Relaxed surfaces of RuTe2Sc2 (I-42d)

Miller indices refer to the conventional cell with roughly a = 6.1 Å, c = 12.2 Å. A slab's termination, or an adsorbate's site, needn't be the most stable one. Unless it was free, the lattice is the bulk crystal's, which may come from another functional.

A (001) slab (12 Ru, 24 Sc and 24 Te atoms), relaxed in r2SCAN with the first 38 atoms held:
60
Lattice="8.702 0 0 0 8.702 0 0 0 33.406" pbc="T T F"
Sc 6.552 0.026 12.077
Te 8.667 2.14 12.077
Te 4.386 2.211 12.077
Sc 6.501 4.325 12.077
Sc 2.201 4.377 12.077
Te 4.316 6.491 12.077
Te 0.035 6.562 12.077
Sc 2.15 8.676 12.077
Ru 4.351 0 13.619
Ru 0 4.351 13.619
Te 2.14 0.035 15.161
Sc 0.026 2.15 15.161
Sc 4.325 2.201 15.161
Te 2.211 4.316 15.161
Te 6.491 4.386 15.161
Sc 4.377 6.501 15.161
Sc 8.676 6.552 15.161
Te 6.562 8.667 15.161
Ru 6.527 2.176 16.703
Ru 2.176 6.527 16.703
Sc 2.201 0.026 18.245
Te 4.316 2.14 18.245
Te 0.035 2.211 18.245
Sc 2.15 4.325 18.245
Sc 6.552 4.377 18.245
Te 8.667 6.491 18.245
Te 4.386 6.562 18.245
Sc 6.501 8.676 18.245
Ru 0 0 19.787
Ru 4.351 4.351 19.787
Te 6.491 0.035 21.33
Sc 4.377 2.15 21.33
Sc 8.676 2.201 21.33
Te 6.562 4.316 21.33
Te 2.14 4.386 21.33
Sc 0.026 6.501 21.33
Sc 4.325 6.552 21.33
Te 2.211 8.667 21.33
Ru 0 0 7.8
Te 2.404 0.032 8.84
Te 6.298 8.67 8.84
Te 6.557 4.308 8.891
Te 2.145 4.394 8.891
Sc 8.644 1.994 9.099
Sc 4.37 2.285 9.147
Sc 4.333 6.417 9.147
Sc 0.058 6.708 9.099
Ru 2.222 2.163 10.563
Ru 6.48 6.539 10.563
Ru 2.164 2.129 22.843
Ru 6.538 6.573 22.843
Sc 6.417 0.019 24.259
Sc 6.708 4.293 24.307
Sc 1.994 4.409 24.307
Sc 2.285 8.683 24.259
Te 4.394 2.206 24.515
Te 4.308 6.496 24.515
Te 0.032 1.948 24.565
Te 8.67 6.755 24.565
Ru 0 4.351 25.606

A (001) slab (6 Ru, 12 Sc and 12 Te atoms), relaxed in r2SCAN with the first 15 atoms held:
30
Lattice="6.1533 0 0 0 6.1533 0 0 0 31.8638" pbc="T T F"
Ru 0 3.077 12.077
Sc 1.538 1.502 13.619
Te 4.615 1.489 13.619
Te 1.538 4.665 13.619
Sc 4.615 4.651 13.619
Ru 3.077 3.077 15.161
Te 1.489 1.538 16.703
Sc 4.651 1.538 16.703
Sc 1.502 4.615 16.703
Te 4.665 4.615 16.703
Ru 3.077 0 18.245
Sc 1.538 1.575 19.787
Te 4.615 1.588 19.787
Te 1.538 4.565 19.787
Sc 4.615 4.579 19.787
Te 4.587 1.601 7.369
Te 1.566 4.552 7.369
Sc 1.603 1.546 7.694
Sc 4.55 4.607 7.694
Ru 0 0 8.994
Sc 4.568 1.56 10.498
Sc 1.586 4.593 10.498
Te 1.592 1.527 10.587
Te 4.561 4.626 10.587
Ru 0 0 21.266
Sc 4.689 1.756 22.759
Sc 1.464 4.398 22.759
Te 1.639 1.343 23.018
Te 4.514 4.81 23.018
Ru 0 3.077 24.123

A (100) slab (8 Ru, 16 Sc and 16 Te atoms), relaxed in r2SCAN:
40
Lattice="6.1533 0 0 0 12.3373 0 0 0 27.2066" pbc="T T F"
Ru 3.116 2.862 8.14
Te 1.209 1.192 8.816
Te 4.797 4.762 8.824
Te 1.524 7.665 8.834
Te 4.553 10.726 8.892
Sc 4.583 7.731 9.043
Sc 4.43 1.417 9.206
Sc 1.661 4.465 9.174
Sc 1.624 10.652 9.162
Ru 3.117 6.205 10.558
Ru 0.077 9.26 10.552
Sc 1.5 1.52 11.918
Sc 4.66 4.573 11.921
Sc 4.594 10.803 12.003
Te 4.569 1.541 12.082
Te 1.512 4.612 12.101
Sc 1.58 7.707 12.07
Te 4.665 7.713 12.146
Te 1.606 10.78 12.154
Ru 6.146 0.018 13.568
Ru 3.069 3.066 13.639
Te 1.492 1.543 15.124
Te 4.683 4.641 15.053
Te 1.588 7.709 15.061
Sc 4.657 7.715 15.137
Te 4.588 10.809 15.105
Sc 1.517 4.619 15.204
Sc 4.577 1.564 15.288
Sc 1.584 10.848 15.285
Ru 0.04 9.217 16.649
Ru 3.153 6.162 16.654
Sc 1.353 1.667 18.001
Sc 4.701 4.77 18.045
Sc 4.738 10.957 18.033
Sc 1.507 7.691 18.164
Te 1.477 4.695 18.315
Te 4.286 1.892 18.391
Te 4.601 7.756 18.373
Te 1.72 10.66 18.382
Ru 0.039 0.222 19.067

A (101) slab (12 Ru, 24 Sc and 24 Te atoms), relaxed in r2SCAN:
60
Lattice="6.1533 0 0 0 13.7867 0 0 0 31.4192" pbc="T T F"
Te 1.527 10.524 7.316
Sc 4.562 10.638 7.671
Te 1.437 6.171 8.646
Te 4.621 13.325 8.723
Sc 1.545 13.117 8.866
Sc 4.534 6.166 9.008
Ru 6.034 11.101 9.504
Ru 3.108 4.226 9.793
Te 1.471 2.071 10.001
Sc 1.543 8.914 9.984
Te 4.541 8.976 10.174
Sc 4.627 2.129 10.324
Ru 3.048 0.005 10.907
Ru 6.14 6.975 10.9
Sc 1.649 4.893 11.598
Te 1.526 11.672 11.616
Sc 4.576 11.747 11.604
Te 4.757 4.817 11.711
Sc 1.518 0.743 12.91
Te 1.617 7.643 12.94
Te 4.676 0.704 12.96
Sc 4.591 7.616 12.968
Te 1.577 3.49 14.273
Sc 4.642 3.482 14.335
Sc 1.561 10.374 14.305
Te 4.64 10.393 14.283
Ru 3.11 1.399 15.028
Ru 0.018 8.296 15.025
Sc 1.597 6.235 15.692
Te 4.586 6.23 15.739
Te 1.509 13.119 15.681
Sc 4.674 13.114 15.727
Ru 0.034 4.163 16.391
Ru 3.095 11.053 16.394
Sc 1.565 2.08 17.084
Te 4.654 2.071 17.146
Te 1.563 8.956 17.136
Sc 4.637 8.974 17.114
Sc 4.595 4.819 18.509
Te 1.599 4.857 18.459
Sc 1.515 11.732 18.452
Te 4.694 11.705 18.479
Te 1.681 0.745 19.708
Sc 4.725 0.669 19.822
Sc 1.499 7.601 19.815
Te 4.602 7.676 19.803
Ru 6.124 5.557 20.512
Ru 3.064 12.373 20.519
Sc 1.55 3.432 21.095
Te 1.464 10.372 21.246
Te 4.548 3.49 21.418
Sc 4.619 10.434 21.435
Ru 0.031 1.335 21.626
Ru 2.957 8.247 21.915
Sc 1.458 13.182 22.411
Sc 4.622 6.232 22.553
Te 1.544 6.023 22.696
Te 4.514 13.177 22.773
Sc 1.486 8.71 23.748
Te 4.603 8.824 24.104

A (110) slab (6 Ru, 12 Sc and 12 Te atoms), relaxed in r2SCAN:
30
Lattice="7.5488 0 0 -2.533 7.1111 0 0 0 25.8477" pbc="T T F"
Te -1.375 6.231 7.294
Te 3.684 2.73 7.392
Sc 6.171 0.814 7.657
Sc 1.3 4.535 7.735
Ru 1.243 6.936 7.762
Sc 5.069 4.426 9.456
Sc 2.549 0.942 9.607
Te 0.006 2.724 9.617
Ru -0.006 0.043 9.661
Te 2.578 6.139 9.837
Te 3.753 2.656 11.769
Ru -1.261 3.551 11.827
Te -1.214 6.257 11.838
Sc 6.32 0.898 11.908
Sc 1.254 4.453 11.862
Sc 2.546 0.898 13.94
Ru 2.514 3.551 14.02
Sc 5.029 4.453 13.986
Te 2.56 6.257 14.01
Te -0.021 2.656 14.079
Te -1.197 6.139 16.011
Ru 3.769 0.043 16.187
Sc 6.323 0.942 16.241
Te 3.781 2.724 16.231
Sc 1.294 4.426 16.392
Sc 5.075 4.535 18.112
Ru 5.018 6.936 18.086
Sc 2.397 0.814 18.191
Te -0.091 2.73 18.456
Te 2.4 6.231 18.554
